Relaxed structures from a DFT study of SiCl2 adsorbed on Mo(111)

They can include metastable forms and reference structures, such as a clean host or a free molecule. Learned potentials proposed many of the starting structures, and made any amorphous part.

A slab (Cl2Mo84Si), relaxed in rev-vdW-DF2 with the first 42 atoms held:
87
Lattice="11.7814 0 0 -5.8907 10.203 0 0 0 25" pbc="T T F"
Mo 9.257 0.486 6
Mo 1.683 1.943 6
Mo 5.891 3.401 6
Mo -1.683 4.859 6
Mo 2.525 6.316 6
Mo 6.732 7.774 6
Mo -0.841 9.231 6
Mo 6.732 0.972 6.909
Mo -0.841 2.429 6.909
Mo 3.366 3.887 6.909
Mo 7.574 5.344 6.909
Mo 0 6.802 6.909
Mo 4.208 8.26 6.909
Mo -3.366 9.717 6.909
Mo 0 0 7.818
Mo 4.208 1.458 7.818
Mo 8.415 2.915 7.818
Mo 0.842 4.373 7.818
Mo 5.049 5.83 7.818
Mo -2.525 7.288 7.818
Mo 1.683 8.745 7.818
Mo 9.257 0.486 8.727
Mo 1.683 1.943 8.727
Mo 5.891 3.401 8.727
Mo -1.683 4.859 8.727
Mo 2.525 6.316 8.727
Mo 6.732 7.774 8.727
Mo -0.841 9.231 8.727
Mo 6.732 0.972 9.636
Mo -0.841 2.429 9.636
Mo 3.366 3.887 9.636
Mo 7.574 5.344 9.636
Mo 0 6.802 9.636
Mo 4.208 8.26 9.636
Mo -3.366 9.717 9.636
Mo 0 0 10.545
Mo 4.208 1.458 10.545
Mo 8.415 2.915 10.545
Mo 0.842 4.373 10.545
Mo 5.049 5.83 10.545
Mo -2.525 7.288 10.545
Mo 1.683 8.745 10.545
Mo 9.263 0.488 11.462
Mo 1.676 1.944 11.467
Mo 5.891 3.408 11.465
Mo -1.68 4.861 11.471
Mo 2.527 6.31 11.468
Mo 6.731 7.774 11.476
Mo -0.848 9.225 11.457
Mo 6.729 0.966 12.31
Mo -0.846 2.432 12.402
Mo 3.365 3.874 12.404
Mo 7.577 5.336 12.403
Mo 0.004 6.8 12.4
Mo 4.199 8.255 12.405
Mo -3.369 9.718 12.402
Mo 4.212 1.451 13.247
Mo 1.674 8.753 13.241
Mo 8.403 2.905 13.284
Mo 0.841 4.373 13.302
Mo 5.041 5.829 13.303
Mo -2.532 7.286 13.299
Mo 5.887 10.198 13.303
Mo 9.25 0.484 14.236
Mo 5.88 3.394 14.237
Mo -0.855 9.221 14.228
Mo 1.701 1.934 14.282
Mo -1.697 4.85 14.293
Mo 2.505 6.34 14.283
Mo 6.722 7.766 14.298
Mo 6.702 0.938 14.941
Mo -0.86 2.424 15.03
Mo 3.373 3.848 15.032
Mo 7.568 5.314 15.036
Mo 0.017 6.838 15.032
Mo 4.154 8.271 15.036
Mo -3.341 9.745 15.038
Mo 0.831 4.373 15.74
Mo 5.029 5.827 15.74
Mo -2.532 7.276 15.739
Mo 5.885 10.196 15.742
Mo 8.443 2.956 15.837
Mo 4.228 1.44 15.862
Mo 1.656 8.776 15.861
Si 7.041 1.358 17.319
Cl 4.966 1.607 18.27
Cl 1.69 9.54 18.269

A slab (Cl2Mo84Si), relaxed in rev-vdW-DF2 with the first 42 atoms held:
87
Lattice="11.7814 0 0 -5.8907 10.203 0 0 0 25" pbc="T T F"
Mo 9.257 0.486 6
Mo 1.683 1.943 6
Mo 5.891 3.401 6
Mo -1.683 4.859 6
Mo 2.525 6.316 6
Mo 6.732 7.774 6
Mo -0.841 9.231 6
Mo 6.732 0.972 6.909
Mo -0.841 2.429 6.909
Mo 3.366 3.887 6.909
Mo 7.574 5.344 6.909
Mo 0 6.802 6.909
Mo 4.208 8.26 6.909
Mo -3.366 9.717 6.909
Mo 0 0 7.818
Mo 4.208 1.458 7.818
Mo 8.415 2.915 7.818
Mo 0.842 4.373 7.818
Mo 5.049 5.83 7.818
Mo -2.525 7.288 7.818
Mo 1.683 8.745 7.818
Mo 9.257 0.486 8.727
Mo 1.683 1.943 8.727
Mo 5.891 3.401 8.727
Mo -1.683 4.859 8.727
Mo 2.525 6.316 8.727
Mo 6.732 7.774 8.727
Mo -0.841 9.231 8.727
Mo 6.732 0.972 9.636
Mo -0.841 2.429 9.636
Mo 3.366 3.887 9.636
Mo 7.574 5.344 9.636
Mo 0 6.802 9.636
Mo 4.208 8.26 9.636
Mo -3.366 9.717 9.636
Mo 0 0 10.545
Mo 4.208 1.458 10.545
Mo 8.415 2.915 10.545
Mo 0.842 4.373 10.545
Mo 5.049 5.83 10.545
Mo -2.525 7.288 10.545
Mo 1.683 8.745 10.545
Mo 5.889 3.401 11.437
Mo 9.259 0.484 11.475
Mo 1.685 1.944 11.472
Mo -1.682 4.858 11.469
Mo 2.521 6.319 11.473
Mo 6.731 7.774 11.471
Mo -0.839 9.232 11.475
Mo 6.742 0.962 12.403
Mo -0.837 2.418 12.36
Mo 3.358 3.885 12.385
Mo 7.568 5.342 12.383
Mo 0.003 6.803 12.386
Mo 4.206 8.265 12.364
Mo -3.362 9.712 12.392
Mo 4.207 1.456 13.306
Mo 8.424 2.91 13.309
Mo 0.84 4.356 13.325
Mo 5.036 5.848 13.308
Mo -2.535 7.274 13.315
Mo 1.679 8.759 13.337
Mo 5.884 10.201 13.307
Mo 5.895 3.404 14.063
Mo -1.697 4.858 14.181
Mo 2.508 6.294 14.198
Mo 6.72 7.771 14.248
Mo 9.246 0.486 14.258
Mo 1.671 1.94 14.255
Mo -0.831 9.237 14.271
Mo -0.827 2.4 15.037
Mo 0.004 6.787 15.022
Mo 4.211 8.295 15.036
Mo -3.373 9.692 15.021
Mo 6.728 0.992 15.109
Mo 3.364 3.903 15.08
Mo 7.544 5.321 15.075
Mo 4.21 1.468 15.787
Mo 8.415 2.978 15.847
Mo 0.769 4.389 15.81
Mo 4.982 5.807 15.841
Mo -2.527 7.29 15.762
Mo 1.684 8.676 15.816
Mo -5.822 10.19 15.777
Si 5.892 3.407 16.565
Cl -1.236 3.134 17.383
Cl 3.753 7.572 17.378
